Relaxed structures from a DFT study of CO adsorbed on Rh(111) precovered with 6.0 CO per nm²

They can include metastable forms and reference structures, such as a clean host or a free molecule. Learned potentials proposed many of the starting structures, and made any amorphous part.

A slab (C7O7Rh64), relaxed in rev-vdW-DF2 with the first 32 atoms held:
78
Lattice="10.7803 0 0 -5.3901 9.336 0 0 0 22.5" pbc="T T F"
Rh 0 1.556 6
Rh 2.695 1.556 6
Rh 5.39 1.556 6
Rh 8.085 1.556 6
Rh -1.347 3.89 6
Rh 1.347 3.89 6
Rh 4.043 3.89 6
Rh 6.738 3.89 6
Rh -2.695 6.224 6
Rh 0 6.224 6
Rh 2.695 6.224 6
Rh 5.39 6.224 6
Rh -4.043 8.558 6
Rh -1.348 8.558 6
Rh 1.348 8.558 6
Rh 4.043 8.558 6
Rh 1.347 0.778 8.2
Rh 4.043 0.778 8.2
Rh 6.738 0.778 8.2
Rh 9.433 0.778 8.2
Rh 0 3.112 8.2
Rh 2.695 3.112 8.2
Rh 5.39 3.112 8.2
Rh 8.085 3.112 8.2
Rh -1.347 5.446 8.2
Rh 1.347 5.446 8.2
Rh 4.043 5.446 8.2
Rh 6.738 5.446 8.2
Rh -2.695 7.78 8.2
Rh 0 7.78 8.2
Rh 2.695 7.78 8.2
Rh 5.39 7.78 8.2
Rh 2.682 0.001 10.367
Rh 5.383 0.004 10.368
Rh 10.776 0.004 10.357
Rh -1.346 2.333 10.37
Rh 1.342 2.332 10.368
Rh 4.043 2.333 10.351
Rh 6.733 2.332 10.353
Rh -0.006 4.675 10.369
Rh 2.689 4.675 10.367
Rh 5.385 4.693 10.389
Rh 8.079 4.676 10.363
Rh -1.346 7.003 10.366
Rh 1.345 7.002 10.365
Rh 4.039 6.998 10.367
Rh 6.739 6.996 10.365
Rh 2.698 9.335 10.37
Rh 5.375 1.623 12.514
Rh 2.714 1.541 12.589
Rh 8.045 1.542 12.584
Rh -0.009 1.574 12.573
Rh 4.04 3.866 12.589
Rh 6.725 3.867 12.588
Rh -2.708 6.208 12.584
Rh 2.688 6.205 12.585
Rh -0.012 6.275 12.565
Rh -4.06 8.563 12.579
Rh 4.038 8.563 12.587
Rh -1.348 3.887 12.661
Rh 1.329 3.884 12.651
Rh 5.383 6.257 12.675
Rh -1.352 8.561 12.68
Rh 1.33 8.558 12.67
C 2.661 0.015 14.016
C 8.101 0.013 14.01
C 2.677 4.654 14.003
C 8.085 4.658 14.008
C -0.011 3.082 14.07
C -0.006 7.771 14.086
C 5.366 6.563 14.505
O 2.538 0.06 15.19
O 8.21 0.067 15.186
O -0.009 2.96 15.241
O 2.778 4.711 15.18
O 7.978 4.72 15.184
O -0.005 7.639 15.256
O 5.36 6.731 15.641

A slab (C7O7Rh64), relaxed in rev-vdW-DF2 with the first 32 atoms held:
78
Lattice="10.7803 0 0 -5.3901 9.336 0 0 0 22.5" pbc="T T F"
Rh 0 1.556 6
Rh 2.695 1.556 6
Rh 5.39 1.556 6
Rh 8.085 1.556 6
Rh -1.347 3.89 6
Rh 1.347 3.89 6
Rh 4.043 3.89 6
Rh 6.738 3.89 6
Rh -2.695 6.224 6
Rh 0 6.224 6
Rh 2.695 6.224 6
Rh 5.39 6.224 6
Rh -4.043 8.558 6
Rh -1.348 8.558 6
Rh 1.348 8.558 6
Rh 4.043 8.558 6
Rh 1.347 0.778 8.2
Rh 4.043 0.778 8.2
Rh 6.738 0.778 8.2
Rh 9.433 0.778 8.2
Rh 0 3.112 8.2
Rh 2.695 3.112 8.2
Rh 5.39 3.112 8.2
Rh 8.085 3.112 8.2
Rh -1.347 5.446 8.2
Rh 1.347 5.446 8.2
Rh 4.043 5.446 8.2
Rh 6.738 5.446 8.2
Rh -2.695 7.78 8.2
Rh 0 7.78 8.2
Rh 2.695 7.78 8.2
Rh 5.39 7.78 8.2
Rh 2.694 0 10.367
Rh 5.385 0.003 10.369
Rh 8.072 0.001 10.361
Rh -1.348 2.338 10.357
Rh 1.347 2.333 10.368
Rh 4.019 2.328 10.379
Rh 6.73 2.332 10.362
Rh -0.006 4.678 10.364
Rh 2.698 4.675 10.368
Rh 5.387 4.672 10.37
Rh 8.062 4.668 10.375
Rh -4.046 7.006 10.366
Rh -1.354 7.007 10.367
Rh 1.326 6.993 10.38
Rh 4.041 7.006 10.37
Rh 5.373 9.326 10.374
Rh -0.026 1.577 12.523
Rh 8.11 1.581 12.508
Rh -1.348 3.882 12.52
Rh 5.384 1.581 12.584
Rh 1.317 3.889 12.589
Rh 4.047 3.893 12.594
Rh -2.694 6.22 12.595
Rh 2.69 6.247 12.587
Rh 5.386 6.235 12.576
Rh -4.054 8.583 12.587
Rh -1.351 8.571 12.581
Rh 1.35 8.559 12.592
Rh 2.652 1.548 12.679
Rh 6.735 3.864 12.681
Rh -0.038 6.212 12.679
Rh 4.006 8.583 12.685
C 5.407 0.026 13.95
C 2.709 4.687 13.946
C -4.029 7.027 13.948
C 2.415 1.416 14.508
C 6.622 3.678 14.517
C -0.291 6.097 14.507
C 3.778 8.624 14.518
O 5.4 0.031 15.138
O 2.693 4.689 15.134
O -4.047 7.024 15.137
O 2.281 1.34 15.648
O -0.432 6.03 15.647
O 6.565 3.571 15.661
O 3.652 8.65 15.662

A slab (C7O7Rh64), relaxed in rev-vdW-DF2 with the first 32 atoms held:
78
Lattice="10.7803 0 0 -5.3901 9.336 0 0 0 22.5" pbc="T T F"
Rh 0 1.556 6
Rh 2.695 1.556 6
Rh 5.39 1.556 6
Rh 8.085 1.556 6
Rh -1.347 3.89 6
Rh 1.347 3.89 6
Rh 4.043 3.89 6
Rh 6.738 3.89 6
Rh -2.695 6.224 6
Rh 0 6.224 6
Rh 2.695 6.224 6
Rh 5.39 6.224 6
Rh -4.043 8.558 6
Rh -1.348 8.558 6
Rh 1.348 8.558 6
Rh 4.043 8.558 6
Rh 1.347 0.778 8.2
Rh 4.043 0.778 8.2
Rh 6.738 0.778 8.2
Rh 9.433 0.778 8.2
Rh 0 3.112 8.2
Rh 2.695 3.112 8.2
Rh 5.39 3.112 8.2
Rh 8.085 3.112 8.2
Rh -1.347 5.446 8.2
Rh 1.347 5.446 8.2
Rh 4.043 5.446 8.2
Rh 6.738 5.446 8.2
Rh -2.695 7.78 8.2
Rh 0 7.78 8.2
Rh 2.695 7.78 8.2
Rh 5.39 7.78 8.2
Rh -0.005 0.008 10.367
Rh 2.691 0.001 10.372
Rh 5.381 0.006 10.367
Rh 8.084 0.007 10.375
Rh 1.351 2.331 10.37
Rh 4.038 2.329 10.368
Rh 6.738 2.327 10.351
Rh 9.426 2.336 10.37
Rh -0.017 4.672 10.36
Rh 2.688 4.67 10.367
Rh 5.391 4.675 10.368
Rh 8.077 4.671 10.372
Rh -4.043 7.001 10.37
Rh -1.351 7.004 10.366
Rh 1.344 7.003 10.366
Rh 4.042 7.003 10.364
Rh 8.064 1.606 12.513
Rh 0.004 6.191 12.515
Rh 5.404 1.537 12.581
Rh -0.025 1.553 12.584
Rh 2.685 1.601 12.583
Rh 1.341 3.92 12.592
Rh 6.732 3.873 12.584
Rh -2.68 6.249 12.581
Rh 5.381 6.202 12.585
Rh 2.66 6.264 12.584
Rh -1.349 3.894 12.674
Rh 4.032 3.892 12.655
Rh -4.047 8.561 12.659
Rh -1.359 8.561 12.662
Rh 1.342 8.561 12.679
Rh 4.032 8.556 12.664
C -0.004 0.028 14.049
C 2.669 3.12 14.033
C 5.407 4.672 14.004
C 5.386 0.03 14.057
C -2.716 7.764 14.075
C 2.697 7.754 14.085
C -1.37 3.915 14.525
O -0.004 0.165 15.22
O 5.372 0.163 15.23
O 2.567 3.071 15.207
O 5.509 4.726 15.181
O -2.714 7.637 15.246
O 2.7 7.634 15.256
O -1.379 3.925 15.674

A slab (C7O7Rh64), relaxed in rev-vdW-DF2 with the first 32 atoms held:
78
Lattice="10.7803 0 0 -5.3901 9.336 0 0 0 22.5" pbc="T T F"
Rh 0 1.556 6
Rh 2.695 1.556 6
Rh 5.39 1.556 6
Rh 8.085 1.556 6
Rh -1.347 3.89 6
Rh 1.347 3.89 6
Rh 4.043 3.89 6
Rh 6.738 3.89 6
Rh -2.695 6.224 6
Rh 0 6.224 6
Rh 2.695 6.224 6
Rh 5.39 6.224 6
Rh -4.043 8.558 6
Rh -1.348 8.558 6
Rh 1.348 8.558 6
Rh 4.043 8.558 6
Rh 1.347 0.778 8.2
Rh 4.043 0.778 8.2
Rh 6.738 0.778 8.2
Rh 9.433 0.778 8.2
Rh 0 3.112 8.2
Rh 2.695 3.112 8.2
Rh 5.39 3.112 8.2
Rh 8.085 3.112 8.2
Rh -1.347 5.446 8.2
Rh 1.347 5.446 8.2
Rh 4.043 5.446 8.2
Rh 6.738 5.446 8.2
Rh -2.695 7.78 8.2
Rh 0 7.78 8.2
Rh 2.695 7.78 8.2
Rh 5.39 7.78 8.2
Rh 5.384 0.012 10.368
Rh 8.086 0.002 10.367
Rh 1.341 2.34 10.369
Rh 4.038 2.337 10.373
Rh 6.732 2.336 10.369
Rh 9.428 2.336 10.367
Rh -0.008 4.676 10.367
Rh 2.699 4.662 10.361
Rh 5.383 4.675 10.353
Rh 8.082 4.669 10.366
Rh -1.345 7.002 10.378
Rh 1.34 7.012 10.363
Rh 4.036 7.006 10.367
Rh 6.732 7.007 10.365
Rh -5.378 9.329 10.398
Rh -2.702 9.333 10.365
Rh 4.054 3.894 12.511
Rh -1.347 8.57 12.522
Rh 1.299 8.571 12.509
Rh 8.078 1.536 12.585
Rh 2.687 1.559 12.587
Rh -1.369 3.913 12.58
Rh 1.338 3.906 12.59
Rh 6.698 3.894 12.584
Rh -2.712 6.233 12.592
Rh 2.68 6.218 12.584
Rh 5.364 6.228 12.58
Rh -0.024 1.565 12.657
Rh 5.38 1.563 12.687
Rh 0.021 6.238 12.687
Rh -3.997 8.531 12.687
Rh 4.019 8.572 12.669
C 1.361 2.376 13.995
C 8.053 4.647 13.957
C 4.01 6.963 14
C 9.385 0.808 14.075
C 5.37 1.594 14.534
C 0.202 6.284 14.526
C -3.758 8.386 14.517
O 8.048 4.657 15.143
O 9.298 0.869 15.25
O 1.454 2.417 15.176
O 4.016 6.858 15.18
O 5.368 1.612 15.684
O 0.305 6.316 15.671
O -3.626 8.309 15.657

A slab (C7O7Rh64), relaxed in rev-vdW-DF2 with the first 32 atoms held:
78
Lattice="10.7803 0 0 -5.3901 9.336 0 0 0 22.5" pbc="T T F"
Rh 0 1.556 6
Rh 2.695 1.556 6
Rh 5.39 1.556 6
Rh 8.085 1.556 6
Rh -1.347 3.89 6
Rh 1.347 3.89 6
Rh 4.043 3.89 6
Rh 6.738 3.89 6
Rh -2.695 6.224 6
Rh 0 6.224 6
Rh 2.695 6.224 6
Rh 5.39 6.224 6
Rh -4.043 8.558 6
Rh -1.348 8.558 6
Rh 1.348 8.558 6
Rh 4.043 8.558 6
Rh 1.347 0.778 8.2
Rh 4.043 0.778 8.2
Rh 6.738 0.778 8.2
Rh 9.433 0.778 8.2
Rh 0 3.112 8.2
Rh 2.695 3.112 8.2
Rh 5.39 3.112 8.2
Rh 8.085 3.112 8.2
Rh -1.347 5.446 8.2
Rh 1.347 5.446 8.2
Rh 4.043 5.446 8.2
Rh 6.738 5.446 8.2
Rh -2.695 7.78 8.2
Rh 0 7.78 8.2
Rh 2.695 7.78 8.2
Rh 5.39 7.78 8.2
Rh 2.685 0.007 10.371
Rh 5.384 0.014 10.355
Rh 8.084 0.006 10.37
Rh 10.774 0.009 10.352
Rh -1.347 2.338 10.364
Rh 1.343 2.336 10.363
Rh 4.044 2.342 10.365
Rh 6.732 2.341 10.365
Rh -0.005 4.667 10.372
Rh 2.693 4.671 10.365
Rh 5.386 4.688 10.405
Rh 8.075 4.671 10.365
Rh -1.351 6.993 10.354
Rh 1.349 6.994 10.354
Rh 4.041 6.996 10.365
Rh 6.736 6.995 10.364
Rh -0.014 6.289 12.514
Rh 2.689 1.536 12.59
Rh 8.076 1.536 12.587
Rh -0.008 1.583 12.568
Rh 5.382 1.58 12.574
Rh -2.688 6.213 12.576
Rh 2.662 6.215 12.576
Rh -1.332 8.542 12.587
Rh 1.314 8.543 12.585
Rh -4.062 8.558 12.582
Rh 4.042 8.563 12.592
Rh -1.352 3.89 12.674
Rh 1.331 3.89 12.662
Rh 4.029 3.884 12.665
Rh 6.732 3.882 12.66
Rh 5.378 6.284 12.675
C -2.695 9.33 13.959
C 2.675 9.331 13.963
C -0.011 3.074 14.078
C 5.374 3.059 14.072
C -2.672 4.676 14.055
C 2.655 4.674 14.051
C 5.367 6.619 14.502
O -2.703 9.314 15.143
O 2.672 9.32 15.146
O -0.007 2.943 15.247
O 5.376 2.96 15.246
O -2.697 4.819 15.226
O 2.669 4.816 15.223
O 5.363 6.786 15.638
